Relaxed surfaces of VWN8Si4 (Pmma)

Miller indices refer to the conventional cell with roughly a = 20.0 Å, b = 2.9 Å, c = 5.0 Å. A slab's termination, or an adsorbate's site, needn't be the most stable one. Unless it was free, the lattice is the bulk crystal's, which may come from another functional.

A (100) slab (32 N, 16 Si, 4 V and 4 W atoms), relaxed in r2SCAN:
56
Lattice="2.8836 0 0 0 9.9939 0 0 0 31.6508" pbc="T T F"
N 0 1.661 7.381
N 1.442 4.159 7.368
N 0 6.658 7.381
N 1.442 9.156 7.368
Si 1.442 0.824 7.88
Si 0 3.331 7.87
Si 1.442 5.821 7.88
Si 0 8.328 7.87
N 1.442 0.808 9.615
N 0 3.341 9.61
N 1.442 5.805 9.615
N 0 8.338 9.61
V 0 0.04 10.818
W 1.442 2.458 10.818
V 0 5.037 10.818
W 1.442 7.455 10.818
N 1.442 0.809 12.022
N 0 3.342 12.027
N 1.442 5.806 12.022
N 0 8.338 12.027
Si 1.442 0.825 13.757
Si 0 3.331 13.767
Si 1.442 5.822 13.757
Si 0 8.328 13.767
N 0 1.662 14.253
N 1.442 4.16 14.267
N 0 6.659 14.253
N 1.442 9.157 14.267
N 1.442 0.837 17.384
N 0 3.335 17.398
N 1.442 5.834 17.384
N 0 8.332 17.398
Si 0 1.666 17.884
Si 1.442 4.172 17.894
Si 0 6.663 17.884
Si 1.442 9.169 17.894
N 0 1.655 19.624
N 1.442 4.188 19.629
N 0 6.652 19.624
N 1.442 9.185 19.629
W 1.442 2.539 20.832
V 0 4.957 20.832
W 1.442 7.536 20.832
V 0 9.954 20.832
N 0 1.656 22.041
N 1.442 4.189 22.036
N 0 6.653 22.041
N 1.442 9.186 22.036
Si 0 1.666 23.781
Si 1.442 4.173 23.771
Si 0 6.663 23.781
Si 1.442 9.17 23.771
N 1.442 0.838 24.283
N 0 3.336 24.269
N 1.442 5.835 24.283
N 0 8.333 24.269
